Relaxed structures: I41/amd Sn(101) on R-3m B6O(10-11)

5 cells of Sn(101) on 4 of B6O(10-11), with [13-1] along [1-321]; the film is strained by −0.3% and −2.9% in the plane and +1.9% along its normal. The learned potential PET-MAD placed the film on the substrate, for up to three pairs of terminations. DFT then relaxed up to 6 Å on each side of the interface, with the rest of the substrate held and the rest of the film rigid, and the same atoms of each slab alone.

The interface (B192O32Sn50), relaxed in r2SCAN+rVV10:
274
Lattice="-0.496 9.1546 0 -10.2609 0 0 0 0 44.8" pbc="T T F"
O -9.608 0.4 7.267
O -4.478 0.4 7.267
O -7.291 4.977 7.267
O -2.161 4.977 7.267
B -6.569 2.268 7.572
B -1.438 2.268 7.572
B -10.331 3.11 7.578
B -5.2 3.11 7.578
B -9.382 6.845 7.572
B -4.251 6.845 7.572
B -8.014 7.687 7.578
B -2.883 7.687 7.578
B -10.234 1.421 7.985
B -5.104 1.421 7.985
B -6.663 3.957 7.984
B -1.533 3.957 7.984
B -7.917 5.998 7.985
B -2.786 5.998 7.985
B -9.477 8.534 7.984
B -4.346 8.534 7.984
B -6.676 1.151 8.882
B -1.545 1.151 8.882
B -9.274 2.707 8.87
B -7.614 2.679 8.882
B -4.144 2.707 8.87
B -2.483 2.679 8.882
B -10.214 4.234 8.87
B -5.084 4.234 8.87
B -9.489 5.728 8.882
B -4.358 5.728 8.882
B -10.427 7.256 8.882
B -6.957 7.284 8.87
B -5.297 7.256 8.882
B -1.827 7.284 8.87
B -7.897 8.812 8.87
B -2.767 8.812 8.87
B -10.284 1.477 9.755
B -5.154 1.477 9.755
B -6.636 3.888 9.756
B -1.506 3.888 9.756
B -7.967 6.055 9.755
B -2.837 6.055 9.755
B -9.45 8.466 9.756
B -4.319 8.466 9.756
B -6.661 2.213 10.311
B -1.53 2.213 10.311
B -10.271 3.147 10.275
B -5.14 3.147 10.275
B -9.474 6.791 10.311
B -4.344 6.791 10.311
B -7.953 7.724 10.275
B -2.823 7.724 10.275
O -9.581 0.417 10.523
O -4.45 0.417 10.523
O -7.264 4.995 10.523
O -2.133 4.995 10.523
O -9.629 3.541 11.564
O -4.499 3.541 11.564
O -7.312 8.119 11.564
O -2.181 8.119 11.564
B -8.942 0.811 11.8
B -3.811 0.811 11.8
B -7.402 1.757 11.758
B -2.272 1.757 11.758
B -6.625 5.388 11.8
B -1.494 5.388 11.8
B -10.216 6.334 11.758
B -5.085 6.334 11.758
B -7.441 0.076 12.333
B -2.311 0.076 12.333
B -8.92 2.481 12.333
B -3.79 2.481 12.333
B -10.255 4.653 12.333
B -5.124 4.653 12.333
B -6.603 7.059 12.333
B -1.472 7.059 12.333
B -9.913 1.258 13.219
B -6.47 1.285 13.2
B -4.782 1.258 13.219
B -1.34 1.285 13.2
B -7.402 2.801 13.2
B -2.272 2.801 13.2
B -6.664 4.319 13.219
B -1.533 4.319 13.219
B -7.596 5.836 13.219
B -2.465 5.836 13.219
B -9.284 5.862 13.2
B -4.153 5.862 13.2
B -10.216 7.379 13.2
B -5.085 7.379 13.2
B -9.477 8.897 13.219
B -4.346 8.897 13.219
B -7.463 0.062 14.086
B -2.333 0.062 14.086
B -8.942 2.468 14.086
B -3.811 2.468 14.086
B -10.277 4.64 14.086
B -5.146 4.64 14.086
B -6.625 7.045 14.086
B -1.494 7.045 14.086
B -7.441 1.733 14.619
B -2.311 1.733 14.619
B -10.255 6.31 14.619
B -5.124 6.31 14.619
B -8.981 0.787 14.66
B -3.85 0.787 14.66
B -6.664 5.364 14.66
B -1.533 5.364 14.66
O -9.567 3.579 14.855
O -4.437 3.579 14.855
O -7.25 8.157 14.855
O -2.12 8.157 14.855
O -6.816 2.117 15.914
O -1.685 2.117 15.914
O -9.629 6.695 15.914
O -4.499 6.695 15.914
B -9.72 0.333 16.109
B -4.589 0.333 16.109
B -7.402 4.91 16.109
B -2.272 4.91 16.109
B -8.942 3.964 16.15
B -3.811 3.964 16.15
B -6.625 8.541 16.15
B -1.494 8.541 16.15
B -6.107 1.057 16.683
B -0.976 1.057 16.683
B -7.441 3.229 16.683
B -2.311 3.229 16.683
B -8.92 5.634 16.683
B -3.789 5.634 16.683
B -10.255 7.806 16.683
B -5.124 7.806 16.683
B -9.72 1.377 17.55
B -4.589 1.377 17.55
B -6.47 4.438 17.55
B -1.34 4.438 17.55
B -7.402 5.955 17.55
B -2.272 5.955 17.55
B -9.284 9.015 17.55
B -4.153 9.015 17.55
B -8.981 2.895 17.569
B -3.85 2.895 17.569
B -9.913 4.412 17.569
B -4.783 4.412 17.569
B -6.664 7.472 17.569
B -1.533 7.472 17.569
B -7.596 8.989 17.569
B -2.465 8.989 17.569
B -6.129 1.044 18.436
B -0.998 1.044 18.436
B -7.463 3.215 18.436
B -2.333 3.215 18.436
B -8.942 5.621 18.436
B -3.811 5.621 18.436
B -10.277 7.793 18.436
B -5.146 7.793 18.436
B -9.759 0.309 18.969
B -4.628 0.309 18.969
B -8.981 3.94 19.01
B -3.851 3.94 19.01
B -7.441 4.886 18.969
B -2.311 4.886 18.969
B -6.664 8.517 19.01
B -1.533 8.517 19.01
O -6.754 2.155 19.205
O -1.624 2.155 19.205
O -9.567 6.732 19.205
O -4.437 6.732 19.205
O -6.799 5.282 20.241
O -9.134 0.691 20.256
O -4.017 0.685 20.274
O -1.681 5.273 20.262
B -9.732 3.477 20.442
B -6.116 2.537 20.489
B -1.009 2.541 20.51
B -4.577 3.478 20.47
B -8.933 7.121 20.483
B -3.817 7.112 20.515
B -7.395 8.064 20.468
B -2.283 8.072 20.459
B -9.769 1.796 21.02
B -6.094 4.218 21.004
B -0.976 4.213 21.037
B -7.439 6.381 21.021
B -2.307 6.385 21.033
B -8.92 8.784 21.029
B -3.806 8.784 21.05
B -4.638 1.794 21.057
B -8.782 3.005 21.845
B -6.188 1.47 21.926
B -1.045 1.48 21.931
B -7.098 2.995 21.853
B -3.664 3.006 21.94
B -9.7 4.523 21.871
B -4.583 4.532 21.904
B -8.982 6.042 21.869
B -3.831 6.04 21.94
B -9.918 7.563 21.879
B -6.475 7.574 21.924
B -1.336 7.608 21.881
B -7.413 9.099 21.923
B -2.282 9.123 21.901
B -1.966 3.002 21.959
B -4.784 7.551 21.951
B -6.135 4.261 22.747
B -9.749 1.75 22.776
B -4.647 1.747 22.844
B -0.953 4.242 22.804
B -7.462 6.316 22.785
B -2.272 6.367 22.793
B -8.969 8.796 22.795
B -3.838 8.828 22.823
B -6.182 2.588 23.287
B -0.943 2.563 23.349
B -9.69 3.447 23.294
B -4.673 3.468 23.32
B -8.985 7.087 23.281
B -3.77 7.117 23.34
B -7.481 8.001 23.327
B -2.295 8.058 23.291
O -9.109 0.701 23.517
O -6.83 5.258 23.508
O -3.992 0.706 23.564
O -1.544 5.347 23.553
Sn -7.909 3.208 24.779
Sn -10.205 6.166 25
Sn -4.016 3.911 25.426
Sn -6.632 8.226 25.413
Sn -1.7 8.697 25.392
Sn -1.625 2.39 25.55
Sn -4.194 6.74 25.596
Sn -8.829 0.646 26.141
Sn -7.642 5.513 26.503
Sn -5.419 1.642 26.561
Sn -1.731 6.534 27.573
Sn -10.14 2.797 28.006
Sn -5.726 4.647 28.431
Sn -7.969 8.248 28.354
Sn -3.4 1.015 28.497
Sn -0.688 0.05 29.011
Sn -7.114 2.056 28.993
Sn -2.897 3.947 29.031
Sn -9.338 5.613 28.996
Sn -5.105 7.53 29.013
Sn -4.84 1.332 31.123
Sn -0.835 3.163 31.123
Sn -7.091 4.994 31.123
Sn -3.086 6.825 31.123
Sn -9.342 8.656 31.123
Sn -2.045 0.522 31.833
Sn -8.301 2.353 31.833
Sn -4.295 4.184 31.833
Sn -10.551 6.014 31.833
Sn -6.546 7.845 31.833
Sn -6.241 1.719 33.93
Sn -2.236 3.55 33.93
Sn -8.491 5.381 33.93
Sn -4.486 7.212 33.93
Sn -10.742 9.043 33.93
Sn -3.452 0.913 34.741
Sn -9.707 2.744 34.741
Sn -5.702 4.575 34.741
Sn -1.697 6.406 34.741
Sn -7.953 8.237 34.741
Sn -1.217 0.223 36.729
Sn -7.473 2.054 36.729
Sn -3.468 3.885 36.729
Sn -9.723 5.715 36.729
Sn -5.718 7.546 36.729
Sn -4.682 1.248 37.514
Sn -0.677 3.079 37.514
Sn -6.932 4.909 37.514
Sn -2.927 6.74 37.514
Sn -9.183 8.571 37.514

The strained slab of I41/amd Sn(101) alone (Sn50), relaxed in r2SCAN+rVV10:
50
Lattice="-0.496 9.1546 0 -10.2609 0 0 0 0 25.6" pbc="T T F"
Sn -2.347 0.55 6.738
Sn -8.599 2.372 6.739
Sn -4.606 4.213 6.746
Sn -6.837 7.871 6.744
Sn -0.582 6.037 6.756
Sn -5.81 1.572 7.568
Sn -1.814 3.403 7.568
Sn -8.05 5.228 7.558
Sn -4.049 7.066 7.571
Sn -10.316 8.896 7.569
Sn -3.542 0.886 9.502
Sn -9.799 2.718 9.499
Sn -5.794 4.548 9.514
Sn -1.79 6.379 9.514
Sn -8.045 8.209 9.501
Sn -0.769 0.07 10.377
Sn -7.026 1.896 10.376
Sn -3.019 3.727 10.377
Sn -9.271 5.559 10.369
Sn -5.271 7.393 10.376
Sn -4.938 1.277 12.46
Sn -0.933 3.108 12.46
Sn -7.189 4.939 12.46
Sn -3.183 6.769 12.46
Sn -9.439 8.601 12.46
Sn -2.142 0.467 13.17
Sn -8.398 2.298 13.17
Sn -4.393 4.128 13.17
Sn -0.388 5.959 13.17
Sn -6.644 7.79 13.17
Sn -6.338 1.664 15.267
Sn -2.333 3.495 15.267
Sn -8.589 5.326 15.267
Sn -4.584 7.157 15.267
Sn -0.579 8.988 15.267
Sn -3.549 0.858 16.078
Sn -9.805 2.689 16.078
Sn -5.8 4.52 16.078
Sn -1.795 6.351 16.078
Sn -8.05 8.182 16.078
Sn -1.315 0.168 18.066
Sn -7.57 1.998 18.066
Sn -3.565 3.829 18.066
Sn -9.821 5.66 18.066
Sn -5.816 7.491 18.066
Sn -4.779 1.192 18.851
Sn -0.774 3.023 18.851
Sn -7.03 4.854 18.851
Sn -3.025 6.685 18.851
Sn -9.28 8.516 18.851
